Relaxed structures from a DFT study of F on C's site in B4C (Cm)

They can include metastable forms and reference structures, such as a clean host or a free molecule. Learned potentials proposed many of the starting structures, and made any amorphous part.

A periodic cell (B96C23F, charge +3), relaxed in r2SCAN:
120
Lattice="-4.8622 0 8.8409 -8.7521 -5.594 -0.0004 8.7521 -5.594 0.0004" pbc="T T T"
B -4.361 -2.789 0.006
B 4.393 -2.809 0
B 0.884 -9.744 0.499
B -3.501 -6.965 0.523
B 0.869 -7.032 0.525
B 5.254 -6.947 0.52
B -3.501 -4.226 0.528
B 0.866 -4.161 0.525
B 5.258 -4.243 0.515
B 0.888 -1.448 0.497
B -1.983 -9.294 1.331
B -1.987 -7.491 1.335
B -6.349 -6.505 1.319
B 2.377 -6.497 1.34
B -6.35 -4.692 1.316
B 2.376 -4.698 1.337
B -1.989 -3.705 1.341
B -1.983 -1.901 1.333
B -0.557 -10.273 1.39
B -4.94 -7.49 1.424
B 3.802 -7.473 1.43
B -0.569 -6.503 1.434
B -0.57 -4.69 1.432
B -4.939 -3.699 1.427
B 3.802 -3.716 1.425
B -0.557 -0.918 1.394
B 0.974 -9.754 2.234
B 0.976 -1.44 2.232
B -3.43 -6.961 2.266
B 0.941 -7.02 2.273
B 5.318 -6.979 2.27
B -3.431 -4.227 2.27
B 0.94 -4.172 2.273
B 5.322 -4.211 2.262
B -8.643 -5.599 2.74
B -6.891 -5.596 2.75
B -2.562 -8.384 2.77
B 1.823 -5.595 2.785
B -2.566 -2.809 2.778
B -4.357 -8.386 2.898
B 0.03 -5.597 2.905
B -4.357 -2.805 2.905
C 1.062 -8.405 3.094
C -3.301 -5.597 3.094
C 5.519 -5.591 3.073
C 1.06 -2.788 3.094
B 4.128 -5.605 3.473
B -0.277 -8.393 3.577
B -4.645 -5.596 3.574
B -0.278 -2.805 3.583
C -1.637 -8.393 4.073
F -9.23 -5.603 4.094
C -5.991 -5.594 4.072
C 2.809 -5.597 4.052
C -1.639 -2.803 4.078
C -5.085 -8.383 4.38
B 1.94 -8.388 4.408
B -2.434 -5.6 4.41
C -0.694 -5.597 4.389
C -5.084 -2.808 4.385
B 1.94 -2.806 4.407
B 6.037 -5.585 4.481
B 2.822 -6.95 4.924
B -5.936 -6.948 4.936
B -5.934 -4.243 4.937
B 2.826 -4.243 4.92
B -1.544 -7.009 4.952
B -1.549 -4.188 4.95
B -1.814 -9.536 5.052
B -1.784 -1.655 5.052
B -4.457 -9.256 5.754
B -4.425 -7.477 5.758
B 1.386 -7.461 5.84
B -0.039 -6.493 5.766
B -3 -4.692 5.849
B -0.04 -4.701 5.763
B -4.425 -3.717 5.762
B 1.387 -3.728 5.84
B -4.456 -1.936 5.755
B -3.065 -10.284 5.908
B -7.344 -7.517 5.856
B -2.999 -6.5 5.851
B -7.343 -3.669 5.862
B -3.065 -0.908 5.895
B -8.764 -6.652 6.02
B -8.756 -4.535 6.036
B -1.529 -9.745 6.733
B -5.851 -6.962 6.693
B -1.476 -7.012 6.698
B 2.894 -6.962 6.683
B -5.849 -4.228 6.694
B -1.48 -4.18 6.697
B 2.896 -4.229 6.681
B -1.526 -1.436 6.732
B -4.98 -8.383 7.207
B -9.386 -5.595 7.249
B -0.601 -5.594 7.218
B -4.98 -2.807 7.208
B -6.768 -8.406 7.332
B -2.401 -5.595 7.334
B -6.77 -2.786 7.334
B -11.175 -5.593 7.354
C -1.347 -8.375 7.537
C -5.731 -5.596 7.52
C 3.03 -5.596 7.501
C -1.351 -2.811 7.53
B -2.689 -8.345 8.034
B -7.054 -5.591 8.041
B 1.687 -5.596 7.986
B -2.695 -2.844 8.027
C -4.038 -8.384 8.491
C -8.414 -5.589 8.513
C 0.349 -5.595 8.5
C -4.04 -2.807 8.492
C -7.495 -8.401 8.81
C -11.878 -5.595 8.807
B -4.858 -5.598 8.84
C -3.132 -5.595 8.815
B 3.898 -5.596 8.814
C -7.494 -2.786 8.817

A periodic cell (B96C23F, charge +1), relaxed in r2SCAN:
120
Lattice="-4.8622 0 8.8409 -8.7521 -5.594 -0.0004 8.7521 -5.594 0.0004" pbc="T T T"
B -4.345 -8.415 0.018
B -0.003 -5.601 0.002
B -4.348 -2.788 0.019
B 0.912 -1.454 0.448
B 0.91 -9.744 0.451
B -3.48 -6.973 0.545
B 0.871 -7.035 0.524
B 5.267 -6.948 0.539
B 5.272 -4.253 0.538
B -3.479 -4.229 0.545
B 0.87 -4.166 0.525
B -0.525 -10.272 1.328
B -1.966 -9.305 1.345
B -6.318 -6.511 1.276
B 2.383 -6.504 1.349
B -6.318 -4.693 1.274
B 2.384 -4.701 1.347
B -1.968 -1.898 1.343
B -0.526 -0.925 1.33
B -4.917 -7.502 1.427
B -1.974 -7.505 1.36
B 3.821 -7.474 1.443
B -0.565 -6.504 1.439
B -0.564 -4.692 1.437
B -4.917 -3.696 1.428
B -1.978 -3.701 1.362
B 3.823 -3.725 1.445
B 1.014 -9.752 2.175
B 1.015 -1.448 2.17
B -3.414 -6.98 2.288
B 0.942 -7.026 2.275
B -3.417 -4.22 2.286
B 0.942 -4.173 2.276
B 5.346 -4.231 2.291
B -3.413 -1.375 2.293
B -8.579 -5.601 2.616
B -6.851 -5.599 2.686
B -2.538 -8.405 2.803
B 1.826 -5.599 2.791
B -2.543 -2.795 2.806
B -4.346 -8.399 2.911
B 0.03 -5.599 2.911
B -4.346 -2.802 2.913
C 1.05 -8.423 3.077
C -3.299 -5.601 3.105
C 5.506 -5.6 3.131
C 1.05 -2.774 3.076
B -0.28 -8.434 3.602
B -4.645 -5.599 3.578
B 4.136 -5.606 3.559
B -0.279 -2.765 3.605
F -9.151 -5.607 3.865
C -5.999 -5.599 4.048
C -1.621 -8.42 4.122
C 2.791 -5.599 4.07
C -1.621 -2.784 4.12
C -5.094 -8.387 4.387
B 1.919 -8.41 4.408
B -2.435 -5.604 4.427
C -0.703 -5.6 4.399
C -5.094 -2.812 4.387
B 1.919 -2.793 4.407
B 6.207 -5.599 4.526
B 2.802 -6.967 4.929
B -5.961 -6.947 4.931
B -5.959 -4.252 4.931
B 2.805 -4.233 4.928
B -1.555 -7.032 4.958
B -1.559 -4.171 4.957
B -1.677 -9.684 5.063
B -1.673 -1.519 5.068
B -4.463 -9.271 5.766
B -4.446 -7.481 5.755
B 1.362 -7.489 5.842
B -0.053 -6.499 5.773
B -0.054 -4.703 5.771
B -4.446 -3.721 5.756
B 1.359 -3.706 5.843
B -4.463 -1.931 5.763
B -3.068 -10.276 5.92
B -7.399 -7.484 5.856
B -8.848 -6.547 5.934
B -3.007 -6.507 5.858
B -3.007 -4.691 5.855
B -8.842 -4.649 5.944
B -7.397 -3.709 5.863
B -3.069 -0.921 5.92
B -5.881 -6.96 6.688
B -1.486 -7.016 6.707
B 2.872 -6.979 6.677
B -5.878 -4.235 6.685
B -1.488 -4.181 6.707
B 2.871 -4.218 6.676
B -1.528 -9.75 6.776
B -1.532 -1.443 6.777
B -5.005 -8.379 7.2
B -0.609 -5.598 7.224
B -5.004 -2.817 7.199
B -6.789 -8.398 7.329
B -9.397 -5.597 7.298
B -2.409 -5.599 7.335
B -6.789 -2.803 7.327
B -11.174 -5.598 7.351
C -5.745 -5.597 7.524
C 3.018 -5.599 7.476
C -1.34 -8.369 7.563
C -1.344 -2.826 7.562
B -2.691 -8.345 8.005
B -7.081 -5.597 8.018
B 1.685 -5.6 7.983
B -2.696 -2.85 8.003
C -4.04 -8.37 8.466
C -8.415 -5.6 8.548
C 0.352 -5.6 8.505
C -4.044 -2.829 8.467
C -7.49 -8.403 8.825
C -11.866 -5.597 8.775
C -3.132 -5.6 8.82
B 3.916 -5.6 8.767
C -7.488 -2.796 8.828

A periodic cell (B96C23F, charge -1), relaxed in r2SCAN:
120
Lattice="-4.8622 0 8.8409 -8.7521 -5.594 -0.0004 8.7521 -5.594 0.0004" pbc="T T T"
B -4.35 -8.406 -0.001
B -0.003 -5.602 0.015
B -4.352 -2.778 0.006
B 0.894 -9.74 0.495
B -3.489 -6.954 0.504
B 0.864 -7.043 0.545
B 5.267 -6.944 0.54
B -3.487 -4.229 0.508
B 0.868 -4.161 0.536
B 5.274 -4.239 0.539
B 0.909 -1.448 0.475
B -1.988 -7.491 1.347
B -6.307 -6.504 1.252
B -6.313 -4.678 1.264
B -1.986 -3.702 1.348
B -0.531 -10.279 1.422
B -1.971 -9.29 1.37
B -4.919 -7.493 1.394
B 3.817 -7.472 1.44
B -0.573 -6.507 1.449
B 2.366 -6.515 1.372
B -0.57 -4.692 1.443
B 2.375 -4.703 1.36
B -4.917 -3.69 1.407
B 3.815 -3.717 1.436
B -1.971 -1.901 1.358
B -0.523 -0.923 1.411
B -7.728 -4.159 2.215
B 1.046 -1.451 2.182
B 0.906 -7.058 2.318
B -3.434 -6.964 2.256
B 5.338 -6.961 2.291
B -3.426 -4.22 2.261
B 0.929 -4.171 2.294
B 5.334 -4.22 2.291
B -8.506 -5.617 2.723
B -6.778 -5.597 2.653
B -2.566 -8.366 2.8
B 1.819 -5.608 2.805
B -2.555 -2.81 2.8
B -4.362 -8.386 2.89
B 0.017 -5.605 2.922
B -4.351 -2.798 2.9
C -3.289 -5.593 3.088
C 5.509 -5.595 3.123
C 1.033 -2.771 3.099
C 0.984 -8.449 3.152
B -4.617 -5.594 3.584
B 4.168 -5.595 3.609
B -0.309 -2.716 3.649
B -0.337 -8.642 3.833
C -1.71 -8.313 4.111
F -8.521 -5.678 4.122
C -5.966 -5.593 4.051
C 2.8 -5.592 4.075
C -1.659 -2.84 4.108
C -5.095 -8.382 4.385
B 1.934 -8.394 4.417
B -2.443 -5.587 4.431
C -0.709 -5.593 4.412
C -5.091 -2.797 4.391
B 1.924 -2.795 4.414
B -11.108 -5.614 4.474
B 2.812 -6.951 4.943
B -5.965 -6.947 4.934
B -5.958 -4.238 4.937
B 2.812 -4.232 4.935
B -1.607 -9.652 5.002
B -1.584 -7.004 4.955
B -1.576 -4.173 4.954
B -1.654 -1.503 5.018
B -3.027 -10.245 5.836
B -4.447 -9.28 5.755
B -4.448 -7.481 5.76
B -8.91 -6.654 5.825
B -0.067 -6.493 5.771
B -0.064 -4.696 5.771
B -8.903 -4.452 5.812
B -4.446 -3.701 5.762
B 1.367 -3.714 5.848
B -4.455 -1.899 5.771
B -7.409 -7.5 5.866
B 1.372 -7.465 5.854
B -3.021 -6.486 5.87
B -3.018 -4.681 5.866
B -7.386 -3.671 5.883
B -3.046 -0.936 5.875
B -1.597 -9.724 6.736
B -5.881 -6.963 6.689
B -1.502 -7.002 6.706
B 2.879 -6.965 6.695
B -5.872 -4.223 6.695
B -1.497 -4.172 6.704
B 2.884 -4.218 6.684
B -1.601 -1.444 6.72
B -9.362 -5.57 7.145
B -4.998 -8.384 7.202
B -0.622 -5.59 7.224
B -4.995 -2.802 7.207
B -6.783 -8.398 7.324
B -11.188 -5.58 7.311
B -2.421 -5.591 7.343
B -6.776 -2.787 7.334
C -5.735 -5.595 7.528
C 3.022 -5.589 7.515
C -1.34 -2.816 7.543
C -1.352 -8.35 7.559
B -2.698 -8.395 7.998
B -7.086 -5.594 7.976
B 1.68 -5.59 7.99
B -2.689 -2.798 7.979
C -4.046 -8.38 8.483
C -8.425 -5.588 8.471
C 0.346 -5.591 8.505
C -4.033 -2.817 8.478
C -7.487 -8.398 8.819
B -13.596 -5.595 8.823
C -11.864 -5.584 8.773
C -3.136 -5.6 8.836
C -7.487 -2.788 8.822

A periodic cell (B96C23F, charge -3), relaxed in r2SCAN:
120
Lattice="-4.8622 0 8.8409 -8.7521 -5.594 -0.0004 8.7521 -5.594 0.0004" pbc="T T T"
B -4.346 -8.404 0.015
B 0.013 -5.593 0.041
C 1.74 -5.59 0.031
B -4.364 -2.794 0.001
B 0.972 -1.453 0.4
B 0.926 -9.736 0.459
B -3.472 -6.956 0.514
B 5.273 -6.959 0.528
B -3.487 -4.237 0.518
B 5.271 -4.238 0.54
B 0.886 -7.031 0.574
B 0.875 -4.149 0.574
B -0.476 -0.956 1.195
B -0.515 -10.28 1.272
B -1.962 -9.293 1.333
B -6.297 -6.502 1.269
B -6.326 -4.684 1.297
B -1.948 -1.918 1.306
B -4.898 -7.483 1.412
B -1.966 -7.491 1.353
B 3.824 -7.478 1.439
B 2.378 -6.5 1.415
B 2.372 -4.673 1.416
B -4.921 -3.694 1.419
B -1.979 -3.711 1.357
B -0.557 -6.501 1.466
B -0.564 -4.686 1.464
B 3.825 -3.701 1.453
B 1.059 -1.468 2.13
B 0.981 -9.761 2.218
B -3.409 -6.971 2.272
B 5.359 -6.964 2.263
B -3.417 -4.213 2.273
B 5.351 -4.225 2.277
B 0.898 -7.063 2.36
B 0.882 -4.109 2.371
B -8.593 -5.654 2.495
B -6.876 -5.608 2.695
B -2.513 -8.385 2.8
B -2.517 -2.796 2.803
B -4.328 -8.393 2.9
B 0.025 -5.593 2.946
B 1.84 -5.586 2.852
B -4.33 -2.788 2.891
C 5.437 -5.601 3.032
C -3.305 -5.592 3.109
C 0.956 -8.478 3.17
C 0.95 -2.679 3.171
F -9.453 -6.087 3.443
B -4.651 -5.603 3.579
B 4.262 -5.585 3.832
B -0.309 -8.883 3.979
B -0.33 -2.208 3.988
C -1.684 -8.363 4.133
C -6.002 -5.604 4.057
C 2.817 -5.589 4.136
C -1.69 -2.809 4.141
B -6.818 -8.366 4.411
C -5.075 -8.383 4.401
B -2.437 -5.588 4.447
C -0.711 -5.593 4.418
B -6.816 -2.822 4.409
C -5.075 -2.798 4.392
B 6.102 -5.589 4.52
B -1.663 -9.758 4.946
B -5.946 -4.242 4.936
B -1.57 -4.146 4.949
B -5.955 -6.953 4.952
B -1.58 -7.034 4.954
B 2.794 -6.963 4.956
B 2.809 -4.217 4.956
B -1.737 -1.51 5.064
B -8.844 -6.569 5.73
B -8.83 -4.685 5.651
B -4.445 -9.251 5.802
B -4.444 -7.466 5.779
B -0.067 -6.5 5.767
B -0.059 -4.692 5.766
B -4.443 -3.716 5.767
B -4.464 -1.925 5.794
B -3.069 -10.247 5.891
B -7.4 -7.496 5.9
B 1.36 -7.497 5.855
B -3.009 -6.489 5.886
B -3.004 -4.686 5.882
B -7.4 -3.713 5.871
B 1.373 -3.698 5.858
B -3.087 -0.919 5.914
B -1.46 -9.757 6.659
B -5.878 -6.958 6.71
B -1.489 -7.013 6.709
B 2.864 -6.989 6.688
B -5.878 -4.236 6.697
B -1.481 -4.176 6.71
B 2.881 -4.2 6.685
B -1.499 -1.446 6.726
B -4.997 -8.365 7.226
B -9.349 -5.604 7.152
B -0.606 -5.596 7.219
B -5.009 -2.823 7.212
B -6.774 -8.392 7.34
B -11.141 -5.576 7.299
B -6.789 -2.809 7.33
B -2.403 -5.594 7.364
C -1.329 -8.39 7.525
C 3.031 -5.592 7.462
C -5.722 -5.592 7.551
C -1.319 -2.825 7.56
B -2.678 -8.388 7.952
B -7.08 -5.6 7.976
B 1.705 -5.591 7.987
B -2.672 -2.83 7.954
C -4.009 -8.352 8.483
C -8.416 -5.593 8.479
C 0.366 -5.594 8.5
C -4.011 -2.848 8.451
B -13.531 -5.598 8.713
C -7.485 -8.386 8.825
C -11.807 -5.573 8.752
C -7.499 -2.812 8.815

A periodic cell (B96C23F, charge -2, atomic moments summing to 0.7 μB), relaxed in r2SCAN:
120
Lattice="-4.8622 0 8.8409 -8.7521 -5.594 -0.0004 8.7521 -5.594 0.0004" pbc="T T T"
B -4.347 -8.405 0.02
B 0.01 -5.592 0.034
C 1.737 -5.591 0.026
B -4.353 -2.784 0.016
B 0.94 -9.734 0.444
B 0.955 -1.452 0.425
B -3.478 -6.954 0.521
B 5.273 -6.947 0.542
B -3.48 -4.23 0.522
B 5.275 -4.239 0.544
B 0.875 -7.034 0.566
B 0.869 -4.148 0.566
B -0.488 -0.939 1.234
B -0.501 -10.259 1.257
B -1.955 -9.291 1.336
B -6.31 -6.505 1.285
B -6.318 -4.682 1.292
B -1.951 -1.901 1.326
B -4.907 -7.486 1.42
B -1.972 -7.491 1.355
B 2.366 -6.504 1.406
B 2.365 -4.68 1.405
B -4.914 -3.694 1.424
B -1.976 -3.699 1.358
B 3.823 -7.472 1.45
B -0.568 -6.501 1.458
B -0.57 -4.683 1.457
B 3.824 -3.708 1.456
B 1 -9.746 2.191
B 1.024 -1.45 2.163
B -3.397 -9.816 2.289
B 0.886 -7.063 2.348
B -3.413 -6.969 2.276
B -3.414 -4.214 2.275
B -3.397 -1.368 2.287
B 0.884 -4.12 2.35
B -8.597 -5.609 2.506
B -6.876 -5.597 2.696
B -2.518 -8.381 2.805
B 1.795 -5.591 2.832
B -2.521 -2.799 2.805
B -4.328 -8.39 2.902
B 0.006 -5.593 2.936
B -4.328 -2.792 2.899
C -3.304 -5.592 3.111
C 5.444 -5.592 3.11
C 0.964 -8.471 3.164
C 0.964 -2.707 3.163
F -9.455 -5.748 3.514
B -4.653 -5.596 3.576
B 4.12 -5.594 3.627
B -0.301 -8.811 3.973
B -0.304 -2.385 3.971
C -1.682 -8.344 4.134
C -6.002 -5.596 4.058
C 2.768 -5.591 4.109
C -1.685 -2.835 4.134
B -6.806 -8.367 4.408
C -5.068 -8.382 4.394
B -2.44 -5.591 4.449
C -0.712 -5.591 4.419
B -6.807 -2.82 4.406
C -5.068 -2.8 4.39
B 6.179 -5.586 4.529
B 2.812 -6.969 4.943
B -5.949 -6.947 4.947
B -5.944 -4.241 4.941
B 2.818 -4.216 4.943
B -1.636 -9.677 5.011
B -1.571 -7.019 4.96
B -1.573 -4.164 4.962
B -1.641 -1.53 5.052
B -8.847 -6.594 5.744
B -8.846 -4.613 5.704
B -4.434 -9.27 5.78
B -4.435 -7.474 5.771
B -0.056 -6.495 5.771
B -0.055 -4.692 5.771
B -4.435 -3.713 5.768
B -4.437 -1.915 5.774
B -3.02 -10.244 5.9
B -7.384 -7.492 5.889
B 1.374 -7.488 5.851
B -3.005 -6.492 5.887
B -3.004 -4.69 5.886
B -7.384 -3.699 5.878
B 1.379 -3.699 5.853
B -3.022 -0.936 5.9
B -1.484 -9.738 6.715
B -5.866 -6.96 6.703
B -1.482 -7.008 6.715
B 2.884 -6.98 6.678
B -5.867 -4.227 6.698
B -1.481 -4.178 6.717
B 2.888 -4.206 6.678
B -1.493 -1.447 6.743
B -4.989 -8.374 7.212
B -9.328 -5.593 7.158
B -0.6 -5.593 7.226
B -4.993 -2.811 7.207
B -6.771 -8.395 7.336
B -11.112 -5.587 7.32
B -6.775 -2.795 7.332
B -2.403 -5.594 7.364
C -5.716 -5.592 7.54
C 3.038 -5.593 7.46
C -1.327 -8.367 7.555
C -1.326 -2.826 7.567
B -2.675 -8.366 7.976
B -7.067 -5.595 7.986
B 1.711 -5.591 7.989
B -2.675 -2.83 7.979
C -4.014 -8.35 8.472
C -8.403 -5.591 8.488
C 0.373 -5.591 8.506
C -4.018 -2.838 8.462
B -13.533 -5.595 8.72
C -7.487 -8.388 8.826
C -11.807 -5.586 8.758
C -7.491 -2.797 8.823

A periodic cell (B96C23F, atomic moments summing to 0.7 μB), relaxed in r2SCAN:
120
Lattice="-4.8622 0 8.8409 -8.7521 -5.594 -0.0004 8.7521 -5.594 0.0004" pbc="T T T"
B -4.35 -8.411 0.028
B -0.01 -5.592 0.007
B -4.35 -2.776 0.025
B 0.909 -9.736 0.446
B 0.906 -1.446 0.45
B -3.487 -6.961 0.542
B 0.866 -7.027 0.527
B 5.265 -6.938 0.548
B -3.484 -4.223 0.54
B 0.863 -4.154 0.529
B 5.27 -4.245 0.549
B -0.524 -10.26 1.321
B -6.324 -6.505 1.273
B -6.321 -4.683 1.267
B -0.529 -0.917 1.328
B -1.969 -9.293 1.353
B -4.921 -7.495 1.427
B -1.982 -7.493 1.363
B 3.818 -7.463 1.449
B -0.571 -6.495 1.443
B 2.376 -6.494 1.356
B -0.571 -4.684 1.442
B 2.376 -4.689 1.355
B -4.92 -3.688 1.425
B -1.984 -3.693 1.366
B -1.972 -1.891 1.35
B 3.822 -3.719 1.456
B 1.016 -9.74 2.164
B 1.011 -1.438 2.17
B -3.405 -9.819 2.304
B -3.424 -6.969 2.287
B 0.932 -7.019 2.281
B 5.338 -6.957 2.305
B -3.425 -4.213 2.284
B 0.931 -4.159 2.284
B -8.573 -5.586 2.598
B -6.851 -5.589 2.677
B -2.545 -8.389 2.813
B 1.82 -5.589 2.796
B -2.55 -2.793 2.814
B -4.351 -8.39 2.915
B 0.021 -5.59 2.918
B -4.353 -2.795 2.912
C 1.033 -8.42 3.08
C -3.31 -5.591 3.109
C 1.032 -2.76 3.086
C 5.52 -5.591 3.153
B -0.295 -8.445 3.626
B -4.654 -5.591 3.584
B 4.155 -5.599 3.589
B -0.291 -2.722 3.647
F -9.126 -5.565 3.837
C -6.009 -5.591 4.049
C -1.635 -8.381 4.13
C 2.794 -5.591 4.069
C -1.639 -2.801 4.126
C -5.101 -8.379 4.392
B 1.91 -8.402 4.408
B -2.446 -5.592 4.436
C -0.713 -5.59 4.408
C -5.102 -2.804 4.389
B 1.913 -2.783 4.411
B -11.216 -5.587 4.535
B 2.798 -6.96 4.93
B -5.976 -6.94 4.937
B -5.974 -4.243 4.933
B 2.799 -4.225 4.931
B -1.569 -7.016 4.962
B -1.573 -4.165 4.963
B -1.658 -9.658 5.089
B -1.637 -1.52 5.091
B -4.467 -9.271 5.769
B -4.457 -7.475 5.758
B 1.353 -7.481 5.842
B -0.064 -6.49 5.777
B -0.065 -4.694 5.775
B -4.458 -3.712 5.758
B 1.352 -3.698 5.847
B -4.464 -1.916 5.763
B -3.052 -10.242 5.916
B -7.416 -7.476 5.867
B -8.9 -6.586 5.899
B -3.018 -6.497 5.867
B -3.018 -4.684 5.865
B -8.898 -4.609 5.902
B -7.417 -3.705 5.865
B -3.047 -0.941 5.908
B -5.89 -6.955 6.691
B -1.495 -7.007 6.712
B 2.864 -6.973 6.675
B -5.891 -4.226 6.686
B -1.497 -4.174 6.714
B 2.863 -4.209 6.677
B -1.564 -9.736 6.787
B -1.567 -1.447 6.795
B -5.012 -8.373 7.201
B -0.618 -5.59 7.228
B -5.014 -2.807 7.199
B -6.795 -8.39 7.331
B -11.184 -5.593 7.346
B -9.391 -5.596 7.261
B -2.419 -5.591 7.34
B -6.798 -2.795 7.325
C -5.75 -5.588 7.527
C 3.011 -5.592 7.476
C -1.343 -8.351 7.576
C -1.352 -2.834 7.583
B -2.695 -8.356 7.998
B -7.094 -5.592 8
B 1.68 -5.592 7.985
B -2.704 -2.823 8.002
C -4.045 -8.359 8.464
C -8.421 -5.593 8.535
C 0.348 -5.591 8.511
C -4.054 -2.82 8.466
C -7.496 -8.393 8.831
C -11.869 -5.591 8.772
C -3.138 -5.59 8.828
B 3.914 -5.592 8.765
C -7.493 -2.788 8.831

A periodic cell (B96C23F, charge +2, atomic moments summing to 0.7 μB), relaxed in r2SCAN:
120
Lattice="-4.8622 0 8.8409 -8.7521 -5.594 -0.0004 8.7521 -5.594 0.0004" pbc="T T T"
B -0.001 -5.597 0.002
B -4.356 -2.787 0.011
B 4.397 -2.814 0.009
B 0.896 -9.741 0.475
B -3.493 -6.968 0.532
B 0.869 -7.03 0.526
B 5.258 -6.946 0.53
B -3.491 -4.225 0.536
B 0.865 -4.162 0.527
B 5.263 -4.246 0.528
B 0.897 -1.448 0.476
B -1.977 -9.297 1.338
B -1.983 -7.495 1.346
B -6.336 -6.505 1.3
B 2.379 -6.497 1.345
B -6.335 -4.689 1.295
B 2.378 -4.697 1.343
B -1.978 -1.897 1.339
B -0.542 -10.268 1.36
B -4.931 -7.494 1.424
B 3.809 -7.473 1.436
B -0.569 -6.502 1.438
B -0.57 -4.689 1.437
B -4.929 -3.697 1.425
B -1.985 -3.7 1.352
B 3.811 -3.718 1.436
B -0.545 -0.917 1.366
B 0.995 -9.748 2.202
B 0.992 -1.439 2.205
B -3.424 -6.968 2.275
B 0.941 -7.019 2.275
B 5.326 -6.974 2.282
B -3.425 -4.222 2.278
B 0.939 -4.169 2.276
B 5.332 -4.219 2.277
B -8.61 -5.59 2.677
B -6.872 -5.593 2.718
B -2.552 -8.392 2.786
B 1.823 -5.594 2.789
B -2.555 -2.801 2.794
B -4.354 -8.39 2.904
B 0.028 -5.596 2.909
B -4.354 -2.803 2.908
C 1.056 -8.411 3.085
C -3.302 -5.597 3.1
C 5.505 -5.595 3.102
C 1.054 -2.778 3.086
B 4.128 -5.604 3.522
B -0.28 -8.409 3.586
B -4.646 -5.596 3.577
B -0.281 -2.779 3.592
F -9.174 -5.573 3.977
C -1.63 -8.405 4.097
C -5.996 -5.594 4.061
C 2.795 -5.596 4.064
C -1.63 -2.789 4.101
C -5.091 -8.384 4.383
B 1.929 -8.396 4.409
B -2.437 -5.599 4.42
C -0.701 -5.596 4.394
C -5.09 -2.807 4.387
B 1.928 -2.797 4.408
B 6.123 -5.599 4.502
B 2.81 -6.957 4.929
B -5.952 -6.946 4.933
B -5.947 -4.244 4.933
B 2.814 -4.236 4.925
B -1.551 -7.018 4.955
B -1.557 -4.176 4.954
B -1.747 -9.608 5.056
B -1.716 -1.574 5.057
B -4.461 -9.262 5.759
B -4.437 -7.478 5.755
B 1.371 -7.474 5.843
B -0.048 -6.495 5.769
B -0.049 -4.7 5.767
B -4.436 -3.716 5.759
B 1.371 -3.716 5.843
B -4.463 -1.93 5.762
B -3.071 -10.284 5.914
B -7.374 -7.5 5.858
B -3.005 -6.503 5.855
B -3.006 -4.691 5.853
B -7.37 -3.688 5.863
B -3.07 -0.921 5.911
B -8.811 -6.602 5.972
B -8.793 -4.595 5.992
B -5.867 -6.96 6.69
B -1.483 -7.013 6.703
B 2.88 -6.969 6.681
B -5.864 -4.231 6.69
B -1.486 -4.181 6.702
B 2.883 -4.223 6.68
B -1.528 -9.751 6.753
B -1.534 -1.443 6.758
B -4.992 -8.379 7.203
B -0.607 -5.595 7.221
B -4.994 -2.811 7.205
B -6.778 -8.4 7.331
B -9.394 -5.602 7.276
B -2.407 -5.596 7.335
B -6.782 -2.794 7.331
B -11.178 -5.598 7.352
C -1.345 -8.375 7.547
C -5.738 -5.595 7.523
C 3.021 -5.596 7.491
C -1.353 -2.82 7.548
B -2.692 -8.343 8.018
B -7.067 -5.593 8.03
B 1.683 -5.596 7.985
B -2.7 -2.847 8.018
C -4.04 -8.373 8.479
C -8.415 -5.592 8.53
C 0.348 -5.596 8.504
C -4.046 -2.814 8.483
C -7.495 -8.4 8.816
C -11.873 -5.593 8.792
C -3.134 -5.595 8.818
B 3.905 -5.595 8.792
C -7.492 -2.788 8.822
